Relaxed surfaces of HfTiNb2C4 (P2/m)

Miller indices refer to the conventional cell with roughly a = 5.5 Å, b = 3.2 Å, c = 5.5 Å, beta = 109.5°. A slab's termination, or an adsorbate's site, needn't be the most stable one. Unless it was free, the lattice is the bulk crystal's, which may come from another functional.

A (111) slab (16 C, 4 Hf, 8 Nb and 4 Ti atoms), relaxed in RPBE:
32
Lattice="6.3763 0 0 0.0036 6.3918 0 0 0 21.8214" pbc="T T F"
C 3.218 3.205 7.497
C 6.352 3.205 7.509
C 3.218 6.362 7.524
C 6.355 6.36 7.473
Hf 1.6 1.586 7.557
Ti 4.776 1.593 7.672
Nb 1.607 4.784 7.674
Nb 4.781 4.788 7.662
C 4.756 1.594 9.743
C 4.759 4.791 9.722
Hf 0.005 0.012 9.817
Ti 3.181 0.031 9.823
C 1.623 1.594 9.753
Nb 0.008 3.166 9.824
Nb 3.186 3.17 9.822
C 1.623 4.789 9.756
Nb 1.597 1.629 11.999
Nb 4.774 1.633 11.997
Ti 1.601 4.768 11.998
Hf 4.777 4.787 12.005
C 0.023 0.008 12.099
C 3.159 0.01 12.065
C 0.026 3.205 12.079
C 3.16 3.205 12.068
Nb 3.175 0.015 14.147
Ti 0.006 3.206 14.149
Nb 0.002 0.011 14.159
C 1.564 1.594 14.324
C 4.807 1.594 14.313
Hf 3.182 3.213 14.265
C 1.568 4.829 14.298
C 4.807 4.831 14.348

A (111) slab with CO added as an adsorbate (17 C, 4 Hf, 8 Nb, 1 O and 4 Ti atoms), relaxed in RPBE with the first 16 atoms held:
34
Lattice="6.3763 0 0 0.0036 6.3918 0 0 0 21.8214" pbc="T T F"
C 3.218 3.205 6.247
C 6.355 6.36 6.223
Hf 1.6 1.586 6.307
C 6.352 3.205 6.259
C 3.218 6.362 6.274
Ti 4.776 1.593 6.422
Nb 1.607 4.784 6.424
Nb 4.781 4.788 6.412
C 1.623 1.594 8.503
C 4.756 1.594 8.493
C 1.623 4.789 8.506
C 4.759 4.791 8.472
Hf 0.005 0.012 8.567
Ti 3.181 0.031 8.573
Nb 0.008 3.166 8.574
Nb 3.186 3.17 8.572
C 0.022 0.009 10.845
C 3.159 0.01 10.819
Nb 1.604 1.637 10.756
Nb 4.764 1.644 10.753
C 0.026 3.205 10.834
C 3.159 3.205 10.798
Ti 1.611 4.756 10.75
Hf 4.771 4.781 10.758
Nb 0.001 0.006 12.901
Nb 3.173 0.015 12.898
Ti 0.009 3.205 12.899
C 1.563 4.832 13.048
C 1.56 1.586 13.073
C 4.813 1.587 13.065
Hf 3.185 3.211 13.081
C 4.816 4.836 13.098
C 3.228 3.242 15.46
O 3.26 3.255 16.606

A (111) slab with CO added as an adsorbate (17 C, 4 Hf, 8 Nb, 1 O and 4 Ti atoms), relaxed in RPBE with the first 16 atoms held:
34
Lattice="6.3763 0 0 0.0036 6.3918 0 0 0 21.8214" pbc="T T F"
C 3.218 3.205 6.247
C 6.355 6.36 6.223
Hf 1.6 1.586 6.307
C 6.352 3.205 6.259
C 3.218 6.362 6.274
Ti 4.776 1.593 6.422
Nb 1.607 4.784 6.424
Nb 4.781 4.788 6.412
C 1.623 1.594 8.503
C 4.756 1.594 8.493
C 1.623 4.789 8.506
C 4.759 4.791 8.472
Hf 0.005 0.012 8.567
Ti 3.181 0.031 8.573
Nb 0.008 3.166 8.574
Nb 3.186 3.17 8.572
C 3.159 0.01 10.759
Nb 1.613 1.609 10.758
Nb 4.752 1.61 10.755
C 0.025 3.2 10.816
C 3.16 3.205 10.822
Ti 1.623 4.796 10.752
Hf 4.766 4.799 10.759
C 0.024 0.006 10.851
Nb 0.005 0.009 12.912
Ti 0.006 3.209 12.884
Nb 3.179 0.018 12.975
Hf 3.182 3.213 13.011
C 1.557 4.818 13.039
C 1.553 1.607 13.068
C 4.821 1.607 13.061
C 4.827 4.815 13.092
C 3.208 6.375 15.236
O 3.227 6.357 16.386

A (111) slab with CO added as an adsorbate (17 C, 4 Hf, 8 Nb, 1 O and 4 Ti atoms), relaxed in RPBE with the first 16 atoms held:
34
Lattice="6.3763 0 0 0.0036 6.3918 0 0 0 21.8214" pbc="T T F"
C 3.218 3.205 6.247
C 6.355 6.36 6.223
Hf 1.6 1.586 6.307
C 6.352 3.205 6.259
C 3.218 6.362 6.274
Ti 4.776 1.593 6.422
Nb 1.607 4.784 6.424
Nb 4.781 4.788 6.412
C 1.623 1.594 8.503
C 4.756 1.594 8.493
C 1.623 4.789 8.506
C 4.759 4.791 8.472
Hf 0.005 0.012 8.567
Ti 3.181 0.031 8.573
Nb 0.008 3.166 8.574
Nb 3.186 3.17 8.572
Ti 1.606 4.776 10.624
Nb 4.77 1.62 10.725
C 3.158 0.002 10.815
Nb 1.599 1.623 10.761
C 0.032 3.202 10.838
C 3.152 3.21 10.822
Hf 4.78 4.778 10.763
C 0.034 6.388 10.848
Nb 3.241 0.053 12.902
Nb 6.327 0.053 12.906
Ti 6.329 3.117 12.904
Hf 3.207 3.176 13.014
C 1.561 1.58 13.101
C 4.804 1.581 13.073
C 4.802 4.838 13.114
C 1.57 4.808 13.636
C 1.469 4.793 14.961
O 1.379 4.776 16.142
